Relaxed structures from a DFT study of O on C's site at the Si core of the basal 90° Shockley partial in SiC (P63mc)

They can include metastable forms and reference structures, such as a clean host or a free molecule. Learned potentials proposed many of the starting structures, and made any amorphous part.

The defect in the dipole's cell (C447OSi448, charge +2), relaxed in r2SCAN:
896
Lattice="19.5527 -20.1928 -1.5565 17.7566 20.1928 1.5522 0 0 12.3107" pbc="T T T"
Si 8.972 -2.386 -0.185
C 8.887 -5.504 -0.063
C 17.579 -17.957 -0.013
Si 19.379 -17.335 -0.009
C 19.456 -15.445 -0.01
Si 15.947 -14.781 -0.013
Si 21.248 -14.821 -0.011
C 15.972 -12.898 -0.011
C 21.284 -12.92 -0.013
Si 14.208 -12.266 -0.012
Si 19.515 -12.282 -0.012
Si 24.853 -12.314 -0.02
C 14.204 -10.397 -0.012
C 19.521 -10.393 -0.011
C 24.864 -10.401 -0.015
Si 12.428 -9.785 -0.013
Si 17.742 -9.761 -0.011
Si 23.082 -9.758 -0.012
Si 28.431 -9.772 -0.017
C 12.41 -7.914 -0.018
C 17.72 -7.87 -0.01
C 23.074 -7.846 -0.009
C 28.439 -7.838 -0.01
Si 8.882 -7.352 -0.035
Si 14.169 -7.279 -0.012
Si 19.487 -7.239 -0.009
Si 24.852 -7.205 -0.01
Si 30.232 -7.227 -0.024
C 14.128 -5.403 -0.008
C 19.435 -5.35 -0.007
C 24.825 -5.289 -0.004
C 30.259 -5.303 -0.031
Si 10.642 -4.886 -0.019
Si 5.407 -4.812 -0.021
Si 15.872 -4.746 -0.006
Si 21.197 -4.707 -0.009
Si 32.079 -4.7 -0.018
Si 26.607 -4.63 0.024
C 10.651 -3.055 -0.009
C 5.486 -2.926 -0.018
C 15.773 -2.856 0.001
C 21.086 -2.811 -0.011
C 32.156 -2.786 -0.019
Si 13.987 -2.253 0.003
Si 3.787 -2.238 0.011
Si 19.262 -2.197 -0.005
Si 24.633 -2.117 0.013
Si 30.381 -2.121 -0.042
C 13.785 -0.366 0.027
C 19.059 -0.312 -0.002
C 35.995 -0.301 -0.001
C 26.563 -2.688 0.09
C 4.05 -0.346 0.071
Si 5.932 0.243 0.123
Si 11.99 0.228 0.071
Si 27.193 0.53 0.372
Si 9.405 0.203 1.202
C 8.069 -3.028 1.362
Si 25.088 0.526 1.416
C 8.968 2.095 1.413
C 20.231 -17.977 1.533
Si 16.753 -17.292 1.525
C 22.12 -15.465 1.529
C 16.812 -15.417 1.528
Si 23.922 -14.852 1.522
Si 18.594 -14.796 1.528
C 13.327 -12.877 1.529
C 18.625 -12.906 1.527
C 23.953 -12.94 1.521
Si 16.86 -12.272 1.527
Si 22.179 -12.295 1.526
C 11.549 -10.408 1.527
C 16.86 -10.393 1.527
C 22.19 -10.394 1.527
C 27.538 -10.412 1.522
Si 9.771 -9.804 1.524
Si 15.084 -9.77 1.527
Si 20.408 -9.76 1.528
Si 25.756 -9.764 1.525
C 9.763 -7.942 1.511
C 15.062 -7.89 1.526
C 20.39 -7.861 1.53
C 25.756 -7.839 1.529
Si 11.528 -7.322 1.526
Si 16.822 -7.253 1.529
Si 22.163 -7.228 1.53
Si 27.538 -7.211 1.531
C 6.254 -5.456 1.516
C 11.507 -5.462 1.529
C 16.771 -5.369 1.532
C 22.117 -5.332 1.532
C 27.541 -5.285 1.543
Si 8.028 -4.877 1.457
Si 13.24 -4.785 1.53
Si 18.524 -4.725 1.532
Si 23.885 -4.68 1.533
Si 29.354 -4.722 1.5
C 2.882 -2.87 1.542
C 13.166 -2.895 1.542
C 18.412 -2.832 1.535
C 23.774 -2.784 1.536
C 29.422 -2.803 1.501
Si 6.37 -2.358 1.526
Si 11.394 -2.31 1.526
Si 16.608 -2.215 1.542
Si 21.932 -2.176 1.534
Si 33.101 -2.169 1.515
C 21.699 -0.293 1.532
C 33.318 -0.27 1.516
Si 19.894 0.329 1.541
Si 29.915 0.447 1.478
Si 35.167 0.35 1.529
C 19.729 2.22 1.543
Si 5.184 2.796 1.544
Si 10.754 2.755 1.515
Si 16.155 2.821 1.546
Si 21.47 2.866 1.541
Si 31.874 2.922 1.533
C 5.249 4.697 1.535
C 10.688 4.659 1.531
C 16.069 4.712 1.543
C 21.399 4.749 1.546
C 31.925 4.791 1.543
Si 7.058 5.304 1.508
Si 12.47 5.312 1.539
Si 17.839 5.355 1.543
Si 28.427 5.465 1.548
C 7.077 7.228 1.526
C 12.444 7.225 1.54
C 17.799 7.251 1.543
C 23.12 7.281 1.548
C 28.428 7.323 1.543
Si 10.655 7.847 1.537
Si 16.014 7.868 1.543
Si 21.342 7.887 1.545
Si 26.651 7.919 1.549
C 10.657 9.77 1.541
C 16.006 9.765 1.544
C 21.329 9.765 1.543
C 26.644 9.777 1.539
Si 14.23 10.397 1.543
Si 19.558 10.396 1.543
Si 24.866 10.384 1.54
C 14.249 12.31 1.546
C 19.57 12.288 1.544
C 24.865 12.25 1.535
Si 16.041 12.927 1.547
Si 21.347 12.898 1.542
C 16.09 14.827 1.55
C 21.386 14.781 1.543
Si 17.891 15.45 1.55
Si 27.631 -2.113 1.603
C 11.154 -0.421 1.592
C 1.338 -0.315 1.552
C 16.393 -0.33 1.559
Si 3.153 0.304 1.568
Si 14.57 0.285 1.583
C 3.352 2.195 1.551
C 14.384 2.178 1.55
C 30.098 2.293 1.565
C 24.925 2.377 1.553
Si 26.669 2.991 1.603
C 26.672 4.841 1.576
Si 23.147 5.404 1.552
C 17.994 17.349 1.558
Si 16.25 17.996 1.552
C 6.742 -0.523 1.758
C 28.215 -0.262 1.754
C 8.275 -0.527 2.471
Si 8.806 -2.357 2.906
Si 8.881 -7.338 3.046
C 8.876 -5.479 3.02
Si 10.616 -4.83 3.05
Si 24.666 -2.124 3.046
C 24.42 -0.242 3.008
O 30.903 0.019 3.012
Si 7.943 2.717 2.971
C 7.954 4.64 3.026
C 17.575 -17.956 3.066
Si 19.376 -17.333 3.07
C 19.454 -15.444 3.067
Si 15.957 -14.767 3.07
Si 21.246 -14.819 3.067
C 15.978 -12.89 3.068
C 21.283 -12.919 3.065
Si 14.21 -12.267 3.069
Si 19.514 -12.283 3.067
Si 24.855 -12.316 3.058
C 14.207 -10.4 3.067
C 19.52 -10.393 3.068
C 24.865 -10.403 3.064
Si 12.431 -9.79 3.065
Si 17.741 -9.762 3.068
Si 23.082 -9.759 3.066
Si 28.43 -9.773 3.064
C 12.417 -7.924 3.06
C 17.718 -7.872 3.068
C 23.073 -7.847 3.068
C 28.438 -7.835 3.074
Si 14.172 -7.28 3.064
Si 19.486 -7.24 3.069
Si 24.852 -7.208 3.068
Si 30.231 -7.232 3.075
C 14.131 -5.404 3.065
C 19.433 -5.351 3.071
C 24.827 -5.294 3.07
C 30.251 -5.281 3.081
Si 5.408 -4.818 3.065
Si 15.872 -4.744 3.071
Si 21.195 -4.709 3.071
Si 32.097 -4.731 3.072
Si 26.608 -4.636 3.075
C 5.492 -2.94 3.073
C 10.573 -2.936 3.056
C 15.769 -2.852 3.078
C 21.079 -2.816 3.071
C 32.14 -2.772 3.076
C 26.566 -2.695 3.078
Si 30.311 -2.546 3.077
Si 3.783 -2.248 3.081
Si 13.978 -2.247 3.086
Si 19.259 -2.198 3.075
C 13.7 -0.365 3.14
C 3.969 -0.35 3.11
C 19.049 -0.315 3.073
C 35.991 -0.297 3.075
Si 5.766 0.24 3.146
Si 0.508 0.326 3.094
Si 17.247 0.312 3.086
Si 22.552 0.361 3.052
Si 32.637 0.453 3.051
C 6.068 2.13 3.067
C 11.663 2.12 3.086
C 17.073 2.205 3.082
C 22.361 2.246 3.082
C 32.723 2.295 3.078
Si 2.492 2.833 3.093
Si 13.454 2.781 3.09
Si 18.826 2.844 3.079
Si 24.075 2.929 3.101
Si 29.279 3.017 3.096
C 13.378 4.681 3.08
C 18.743 4.73 3.081
C 24.035 4.797 3.101
C 29.305 4.855 3.084
Si 9.76 5.275 3.065
Si 15.158 5.333 3.082
Si 20.501 5.374 3.083
Si 25.783 5.446 3.108
Si 31.074 5.45 3.083
C 9.758 7.206 3.075
C 15.123 7.239 3.082
C 20.464 7.262 3.083
C 25.772 7.309 3.091
Si 7.977 7.856 3.069
Si 13.334 7.855 3.081
Si 18.684 7.878 3.082
Si 23.994 7.905 3.086
Si 29.311 7.926 3.083
C 13.332 9.766 3.083
C 18.672 9.766 3.082
C 23.983 9.769 3.08
Si 11.553 10.408 3.08
Si 16.899 10.397 3.082
Si 22.211 10.39 3.081
C 11.566 12.341 3.084
C 16.916 12.299 3.084
C 22.215 12.27 3.08
Si 13.367 12.94 3.083
Si 18.7 12.917 3.084
Si 23.989 12.869 3.074
C 18.749 14.809 3.087
C 13.407 14.854 3.083
Si 20.538 15.427 3.085
Si 15.223 15.468 3.086
C 15.305 17.374 3.093
Si 18.908 17.981 3.095
Si 11.82 0.219 3.188
C 27.545 2.363 3.152
Si 27.892 0.554 3.432
Si 8.339 0.212 4.293
C 8.055 -3.007 4.496
Si 29.965 0.586 4.505
C 8.796 2.08 4.503
C 20.229 -17.976 4.607
Si 22.041 -17.357 4.611
C 22.119 -15.463 4.604
C 16.807 -15.429 4.607
Si 23.921 -14.85 4.597
Si 18.589 -14.802 4.608
C 13.324 -12.884 4.608
C 18.624 -12.909 4.606
C 23.953 -12.939 4.597
Si 16.859 -12.273 4.608
Si 22.179 -12.295 4.603
C 11.549 -10.408 4.604
C 16.86 -10.393 4.607
C 22.19 -10.394 4.605
C 27.537 -10.413 4.6
Si 9.772 -9.806 4.599
Si 15.084 -9.769 4.606
Si 20.408 -9.759 4.606
Si 25.756 -9.763 4.603
C 9.764 -7.944 4.584
C 15.061 -7.888 4.605
C 20.391 -7.859 4.608
C 25.755 -7.836 4.608
Si 11.527 -7.32 4.59
Si 16.822 -7.253 4.607
Si 22.166 -7.225 4.608
Si 27.534 -7.201 4.615
C 6.255 -5.462 4.597
C 11.505 -5.457 4.582
C 16.77 -5.369 4.61
C 22.123 -5.326 4.609
C 27.52 -5.258 4.628
Si 8.019 -4.867 4.556
Si 13.246 -4.796 4.604
Si 18.523 -4.725 4.61
Si 23.896 -4.674 4.609
Si 29.312 -4.674 4.637
C 2.885 -2.865 4.621
C 13.18 -2.917 4.613
C 18.411 -2.833 4.614
C 23.807 -2.77 4.601
C 29.312 -2.655 4.623
Si 11.413 -2.364 4.626
Si 6.375 -2.299 4.609
Si 16.609 -2.216 4.617
Si 21.942 -2.174 4.604
Si 33.112 -2.167 4.617
C 1.354 -0.316 4.64
C 16.407 -0.33 4.624
C 21.698 -0.294 4.582
C 33.322 -0.269 4.59
Si 14.595 0.287 4.641
Si 19.891 0.329 4.603
Si 25.126 0.39 4.601
Si 35.165 0.352 4.614
C 3.367 2.189 4.635
C 14.399 2.18 4.623
C 19.724 2.22 4.617
C 24.968 2.282 4.633
C 30.155 2.4 4.623
Si 10.684 2.682 4.599
Si 5.204 2.781 4.628
Si 16.163 2.824 4.621
Si 21.464 2.866 4.618
Si 31.906 2.966 4.632
C 10.655 4.618 4.61
C 5.256 4.686 4.616
C 16.074 4.714 4.62
C 21.396 4.75 4.622
C 26.669 4.83 4.649
C 31.944 4.821 4.621
Si 7.065 5.291 4.588
Si 12.453 5.292 4.616
Si 17.841 5.356 4.62
Si 23.141 5.416 4.628
Si 28.426 5.455 4.634
C 7.08 7.22 4.604
C 12.436 7.214 4.618
C 17.8 7.252 4.621
C 23.117 7.289 4.625
C 28.428 7.317 4.624
Si 10.653 7.847 4.614
Si 16.015 7.868 4.62
Si 21.34 7.89 4.622
Si 26.651 7.918 4.627
C 10.657 9.77 4.618
C 16.007 9.766 4.621
C 21.327 9.767 4.62
C 26.643 9.775 4.617
Si 14.231 10.399 4.621
Si 19.557 10.396 4.621
Si 24.868 10.386 4.618
C 14.249 12.312 4.622
C 19.569 12.287 4.622
C 24.866 12.255 4.612
Si 16.041 12.929 4.623
Si 21.346 12.897 4.62
C 16.09 14.83 4.625
C 21.385 14.779 4.622
Si 17.892 15.452 4.626
C 17.993 17.353 4.632
Si 16.248 17.999 4.629
Si 27.347 -2.072 4.676
C 6.591 -0.403 4.688
Si 3.18 0.299 4.667
Si 26.673 2.974 4.679
C 11.024 -0.534 4.837
C 26.928 -0.232 4.795
C 9.481 -0.555 5.513
Si 8.972 -2.386 5.97
C 30.647 -0.222 6.044
C 17.581 -17.962 6.142
Si 19.376 -17.337 6.147
C 19.456 -15.447 6.146
Si 15.944 -14.786 6.146
Si 21.247 -14.821 6.145
C 15.971 -12.9 6.145
C 21.284 -12.92 6.143
Si 14.208 -12.267 6.145
Si 19.514 -12.284 6.144
Si 24.853 -12.314 6.136
C 14.205 -10.398 6.144
C 19.52 -10.394 6.145
C 24.864 -10.401 6.142
Si 12.428 -9.786 6.142
Si 17.742 -9.761 6.145
Si 23.082 -9.758 6.144
Si 28.431 -9.772 6.141
C 12.41 -7.914 6.137
C 17.72 -7.87 6.146
C 23.073 -7.846 6.147
C 28.439 -7.837 6.147
Si 8.882 -7.352 6.121
Si 14.169 -7.279 6.144
Si 19.487 -7.239 6.147
Si 24.852 -7.205 6.149
Si 30.232 -7.226 6.143
C 8.887 -5.504 6.093
C 14.128 -5.404 6.147
C 19.435 -5.35 6.148
C 30.258 -5.299 6.141
Si 10.642 -4.886 6.137
Si 5.407 -4.812 6.134
Si 15.872 -4.746 6.149
Si 21.197 -4.707 6.148
Si 32.08 -4.697 6.148
C 10.651 -3.056 6.147
C 5.486 -2.926 6.136
C 21.085 -2.811 6.146
C 32.157 -2.783 6.139
Si 30.381 -2.119 6.133
C 24.246 -0.263 6.102
C 35.997 -0.3 6.145
Si 22.493 0.351 6.129
Si 32.505 0.39 6.134
C 11.69 2.121 6.142
Si 7.954 2.721 6.091
C 7.958 4.643 6.126
Si 9.76 5.278 6.145
Si 7.977 7.856 6.147
C 24.825 -5.289 6.153
Si 26.605 -4.627 6.193
C 15.773 -2.856 6.157
C 26.56 -2.689 6.249
Si 13.987 -2.253 6.159
Si 3.788 -2.238 6.166
Si 19.262 -2.197 6.151
Si 24.63 -2.119 6.17
C 13.785 -0.366 6.183
C 4.05 -0.346 6.226
C 19.059 -0.312 6.154
Si 11.99 0.228 6.227
Si 0.499 0.327 6.165
Si 17.241 0.312 6.167
C 6.098 2.139 6.184
C 17.071 2.204 6.163
C 22.352 2.245 6.152
C 32.704 2.265 6.158
C 27.525 2.353 6.229
Si 13.466 2.793 6.153
Si 18.826 2.841 6.159
Si 24.068 2.935 6.156
Si 34.492 2.88 6.162
Si 29.27 2.961 6.189
C 13.383 4.688 6.156
C 18.743 4.729 6.16
C 24.032 4.801 6.159
C 29.299 4.823 6.169
Si 15.161 5.337 6.157
Si 20.502 5.373 6.161
Si 25.783 5.444 6.182
Si 31.067 5.438 6.164
C 9.759 7.208 6.152
C 15.124 7.24 6.158
C 20.465 7.261 6.161
C 25.772 7.308 6.168
Si 13.335 7.854 6.156
Si 18.684 7.877 6.16
Si 23.994 7.904 6.163
Si 29.311 7.927 6.161
C 13.333 9.764 6.158
C 18.672 9.766 6.16
C 23.984 9.769 6.158
Si 11.555 10.404 6.159
Si 16.899 10.397 6.16
Si 22.211 10.39 6.159
C 11.572 12.33 6.163
C 16.916 12.3 6.161
C 22.216 12.269 6.158
Si 13.369 12.938 6.163
Si 18.7 12.918 6.161
Si 23.99 12.866 6.153
C 18.749 14.811 6.163
C 13.412 14.852 6.166
Si 20.539 15.43 6.163
Si 15.226 15.468 6.165
C 15.312 17.374 6.164
Si 18.91 17.981 6.174
Si 5.932 0.243 6.279
Si 27.173 0.541 6.534
Si 9.405 0.203 7.357
C 8.068 -3.028 7.518
Si 8.028 -4.877 7.613
Si 25.08 0.534 7.562
C 8.968 2.095 7.569
C 20.231 -17.979 7.689
C 22.12 -15.465 7.685
C 16.808 -15.429 7.683
Si 23.922 -14.852 7.677
Si 18.589 -14.802 7.683
C 13.327 -12.879 7.684
C 18.624 -12.909 7.683
C 23.953 -12.94 7.677
Si 16.859 -12.275 7.682
Si 22.179 -12.295 7.681
C 11.549 -10.409 7.682
C 16.86 -10.395 7.683
C 22.19 -10.394 7.683
C 27.538 -10.412 7.678
Si 9.772 -9.805 7.68
Si 15.084 -9.771 7.683
Si 20.408 -9.76 7.684
Si 25.758 -9.76 7.681
C 9.763 -7.942 7.667
C 15.062 -7.89 7.681
C 20.39 -7.861 7.685
C 25.76 -7.834 7.685
Si 11.528 -7.322 7.682
Si 16.822 -7.253 7.685
Si 22.164 -7.227 7.686
Si 27.544 -7.197 7.691
C 6.254 -5.456 7.671
C 11.507 -5.463 7.685
C 16.771 -5.369 7.687
C 22.117 -5.331 7.687
C 27.554 -5.271 7.702
Si 13.24 -4.785 7.685
Si 18.524 -4.724 7.688
Si 23.885 -4.679 7.691
Si 29.377 -4.664 7.693
C 2.882 -2.87 7.696
C 13.166 -2.895 7.697
C 18.412 -2.832 7.69
C 23.775 -2.783 7.693
C 29.453 -2.76 7.683
Si 6.37 -2.359 7.681
Si 11.394 -2.31 7.682
Si 16.608 -2.215 7.697
Si 21.934 -2.175 7.69
Si 33.119 -2.174 7.686
C 11.154 -0.421 7.748
C 1.337 -0.316 7.705
C 16.394 -0.33 7.714
C 21.7 -0.293 7.686
C 33.356 -0.279 7.653
Si 3.151 0.303 7.722
Si 14.57 0.285 7.739
Si 19.895 0.329 7.696
Si 35.164 0.344 7.681
Si 29.923 0.4 7.677
C 3.352 2.194 7.706
C 14.384 2.178 7.705
C 19.729 2.221 7.698
C 30.091 2.286 7.713
C 24.918 2.383 7.707
Si 5.184 2.796 7.7
Si 10.754 2.755 7.671
Si 16.155 2.821 7.701
Si 21.471 2.866 7.696
Si 31.865 2.905 7.704
C 5.249 4.696 7.691
C 10.688 4.659 7.686
C 16.069 4.712 7.698
C 21.4 4.749 7.701
C 26.67 4.845 7.73
C 31.924 4.784 7.7
Si 7.057 5.304 7.664
Si 12.47 5.312 7.695
Si 17.839 5.355 7.698
Si 23.148 5.405 7.707
Si 28.427 5.463 7.706
C 7.077 7.228 7.682
C 12.444 7.225 7.696
C 17.799 7.251 7.699
C 23.121 7.281 7.703
C 28.428 7.323 7.699
Si 10.655 7.847 7.693
Si 16.014 7.868 7.698
Si 21.342 7.887 7.7
Si 26.651 7.918 7.704
C 10.657 9.77 7.697
C 16.006 9.765 7.699
C 21.329 9.765 7.698
C 26.644 9.776 7.694
Si 14.23 10.397 7.699
Si 19.558 10.396 7.699
Si 24.866 10.384 7.696
C 14.249 12.31 7.701
C 19.57 12.288 7.699
C 24.864 12.25 7.691
Si 16.041 12.928 7.701
Si 21.347 12.898 7.697
C 16.09 14.827 7.702
C 21.386 14.781 7.698
Si 17.891 15.45 7.704
C 17.994 17.349 7.708
Si 16.25 17.996 7.707
Si 27.655 -2.096 7.764
Si 26.664 2.995 7.76
C 6.742 -0.523 7.914
C 28.163 -0.242 7.893
C 8.274 -0.527 8.626
Si 8.806 -2.358 9.061
Si 7.943 2.717 9.127
C 17.576 -17.961 9.221
Si 19.372 -17.336 9.224
C 19.453 -15.446 9.223
Si 15.954 -14.773 9.222
Si 21.245 -14.82 9.221
C 15.978 -12.893 9.223
C 21.282 -12.919 9.22
Si 14.211 -12.269 9.223
Si 19.513 -12.284 9.222
Si 24.855 -12.315 9.213
C 14.207 -10.401 9.222
C 19.52 -10.394 9.223
C 24.866 -10.401 9.219
Si 12.431 -9.79 9.22
Si 17.742 -9.762 9.222
Si 23.083 -9.758 9.221
Si 28.431 -9.768 9.219
C 12.417 -7.924 9.215
C 17.719 -7.872 9.223
C 23.075 -7.846 9.224
C 28.44 -7.834 9.229
Si 8.881 -7.339 9.201
Si 14.172 -7.28 9.219
Si 19.486 -7.24 9.224
Si 24.854 -7.204 9.224
Si 30.231 -7.216 9.23
C 8.876 -5.479 9.175
C 14.131 -5.404 9.22
C 19.433 -5.351 9.227
C 24.83 -5.291 9.225
C 30.26 -5.291 9.238
Si 5.407 -4.818 9.22
Si 10.616 -4.83 9.205
Si 15.872 -4.744 9.226
Si 21.195 -4.708 9.226
Si 32.086 -4.702 9.228
Si 26.615 -4.626 9.231
C 5.491 -2.94 9.228
C 10.572 -2.936 9.212
C 15.769 -2.852 9.234
C 21.08 -2.816 9.227
C 32.18 -2.803 9.232
C 26.574 -2.691 9.234
Si 3.781 -2.248 9.236
Si 13.978 -2.247 9.241
Si 19.26 -2.198 9.23
Si 24.678 -2.122 9.201
Si 30.414 -2.115 9.222
C 19.051 -0.314 9.229
C 35.995 -0.3 9.23
C 24.42 -0.239 9.158
C 30.823 -0.25 9.167
Si 0.504 0.324 9.249
Si 17.248 0.312 9.242
Si 22.555 0.361 9.206
Si 32.566 0.368 9.207
C 6.067 2.13 9.223
C 11.663 2.12 9.242
C 17.073 2.205 9.238
C 22.36 2.246 9.238
C 32.715 2.258 9.232
Si 2.491 2.832 9.248
Si 13.454 2.781 9.245
Si 18.827 2.844 9.235
Si 34.492 2.879 9.232
C 7.954 4.64 9.181
C 13.378 4.681 9.236
C 18.744 4.73 9.237
C 29.305 4.849 9.239
Si 9.759 5.275 9.22
Si 15.158 5.333 9.238
Si 20.502 5.374 9.238
Si 31.073 5.445 9.238
C 9.758 7.206 9.23
C 15.123 7.239 9.237
C 20.465 7.262 9.238
C 25.772 7.309 9.248
Si 7.978 7.857 9.225
Si 13.334 7.856 9.237
Si 18.684 7.878 9.237
Si 23.994 7.904 9.242
Si 29.311 7.924 9.239
C 13.332 9.766 9.238
C 18.672 9.766 9.237
C 23.983 9.769 9.236
Si 11.553 10.41 9.237
Si 16.899 10.398 9.238
Si 22.211 10.39 9.237
C 11.568 12.339 9.241
C 16.916 12.299 9.239
C 22.215 12.27 9.236
Si 13.366 12.944 9.24
Si 18.7 12.917 9.239
Si 23.989 12.869 9.229
C 18.749 14.809 9.241
C 13.408 14.851 9.239
Si 20.538 15.427 9.24
Si 15.222 15.465 9.242
C 15.322 17.367 9.243
Si 18.908 17.98 9.249
C 13.7 -0.365 9.295
C 3.966 -0.35 9.266
Si 5.764 0.24 9.302
Si 11.82 0.219 9.343
C 27.534 2.373 9.306
Si 24.073 2.93 9.257
Si 29.28 3.002 9.25
C 24.035 4.799 9.257
Si 25.784 5.446 9.264
Si 27.877 0.564 9.6
Si 8.338 0.212 10.448
Si 29.971 0.545 10.625
C 9.764 -7.944 10.74
Si 11.527 -7.32 10.745
C 11.505 -5.457 10.738
Si 8.019 -4.867 10.712
C 8.054 -3.007 10.651
C 21.702 -0.293 10.738
C 8.795 2.08 10.658
Si 7.065 5.291 10.743
C 20.229 -17.976 10.763
Si 22.041 -17.357 10.766
C 22.119 -15.464 10.759
C 16.807 -15.429 10.761
Si 23.921 -14.85 10.752
Si 18.589 -14.802 10.762
C 13.324 -12.884 10.762
C 18.624 -12.909 10.761
C 23.953 -12.939 10.752
Si 16.859 -12.273 10.761
Si 22.179 -12.295 10.758
C 11.55 -10.408 10.759
C 16.86 -10.393 10.762
C 22.19 -10.394 10.76
C 27.537 -10.413 10.754
Si 9.772 -9.806 10.754
Si 15.084 -9.769 10.761
Si 20.408 -9.759 10.761
Si 25.758 -9.76 10.758
C 15.061 -7.888 10.76
C 20.392 -7.859 10.762
C 25.759 -7.833 10.763
Si 16.822 -7.253 10.762
Si 22.166 -7.224 10.762
Si 27.539 -7.189 10.767
C 6.255 -5.462 10.753
C 16.77 -5.369 10.765
C 22.124 -5.325 10.764
C 27.532 -5.247 10.78
Si 13.246 -4.796 10.759
Si 18.523 -4.725 10.766
Si 23.897 -4.672 10.761
Si 29.333 -4.615 10.757
C 2.885 -2.865 10.777
C 13.18 -2.917 10.769
C 18.411 -2.833 10.769
C 23.811 -2.767 10.756
C 29.338 -2.631 10.76
Si 11.413 -2.364 10.782
Si 6.374 -2.299 10.764
Si 16.609 -2.216 10.773
Si 21.946 -2.173 10.759
Si 33.13 -2.176 10.758
Si 27.377 -2.068 10.826
C 6.59 -0.403 10.843
C 1.351 -0.316 10.798
C 16.407 -0.33 10.78
C 33.358 -0.281 10.763
Si 3.178 0.299 10.823
Si 14.595 0.287 10.796
Si 19.894 0.329 10.759
Si 35.162 0.344 10.77
Si 25.122 0.388 10.757
C 3.366 2.188 10.79
C 14.4 2.18 10.779
C 19.725 2.22 10.773
C 24.965 2.283 10.79
C 30.15 2.388 10.78
Si 10.684 2.682 10.754
Si 5.204 2.781 10.783
Si 16.163 2.824 10.776
Si 21.464 2.866 10.774
Si 31.899 2.948 10.769
Si 26.671 2.973 10.832
C 10.655 4.618 10.765
C 5.256 4.686 10.771
C 16.074 4.714 10.775
C 21.397 4.75 10.777
C 26.668 4.83 10.807
C 31.944 4.813 10.775
Si 12.453 5.292 10.772
Si 17.842 5.356 10.776
Si 23.142 5.416 10.784
Si 28.427 5.452 10.787
C 7.08 7.22 10.759
C 12.436 7.214 10.773
C 17.801 7.252 10.776
C 23.117 7.289 10.781
C 28.428 7.315 10.78
Si 10.653 7.848 10.77
Si 16.015 7.868 10.775
Si 21.34 7.89 10.778
Si 26.652 7.916 10.783
C 10.657 9.769 10.773
C 16.007 9.766 10.776
C 21.327 9.767 10.776
C 26.644 9.774 10.772
Si 14.231 10.4 10.776
Si 19.557 10.396 10.776
Si 24.868 10.385 10.773
C 14.249 12.311 10.777
C 19.569 12.287 10.777
C 24.866 12.255 10.768
Si 16.041 12.928 10.778
Si 21.346 12.898 10.776
C 16.091 14.826 10.78
C 21.385 14.779 10.777
Si 17.891 15.451 10.781
C 17.998 17.35 10.787
Si 16.253 17.996 10.785
C 11.024 -0.534 10.992
C 26.905 -0.236 10.959
C 9.481 -0.555 11.668
Si 7.954 2.721 12.246
C 24.249 -0.259 12.266
C 30.66 -0.224 12.26
Si 0.498 0.327 12.325
Si 17.241 0.312 12.322
Si 22.494 0.353 12.288
Si 32.507 0.389 12.269
C 6.098 2.139 12.339
C 11.69 2.121 12.297
C 17.071 2.204 12.318
C 22.352 2.245 12.31
C 32.704 2.264 12.31
Si 13.466 2.793 12.309
Si 18.826 2.841 12.315
Si 24.069 2.933 12.312
Si 34.492 2.88 12.31
Si 29.271 2.959 12.323
C 7.958 4.643 12.281
C 13.383 4.687 12.311
C 18.743 4.729 12.315
C 24.033 4.799 12.317
C 29.299 4.821 12.327
Si 9.76 5.278 12.3
Si 15.161 5.337 12.312
Si 20.501 5.373 12.317
Si 25.784 5.443 12.338
Si 31.067 5.437 12.312
C 9.759 7.208 12.307
C 15.125 7.24 12.313
C 20.464 7.261 12.317
C 25.772 7.307 12.324
Si 7.978 7.857 12.301
Si 13.335 7.855 12.311
Si 18.684 7.877 12.316
Si 23.994 7.904 12.319
Si 29.311 7.926 12.315
C 13.334 9.764 12.313
C 18.672 9.766 12.316
C 23.984 9.769 12.313
Si 11.556 10.404 12.312
Si 16.899 10.397 12.316
Si 22.211 10.39 12.314
C 11.574 12.326 12.315
C 16.916 12.299 12.317
C 22.215 12.27 12.313
Si 13.368 12.941 12.317
Si 18.7 12.918 12.317
Si 23.99 12.866 12.308
C 13.414 14.846 12.321
C 18.749 14.81 12.32
Si 20.538 15.43 12.319
Si 15.225 15.464 12.32
C 15.329 17.365 12.324
Si 18.909 17.981 12.331
C 27.527 2.346 12.387
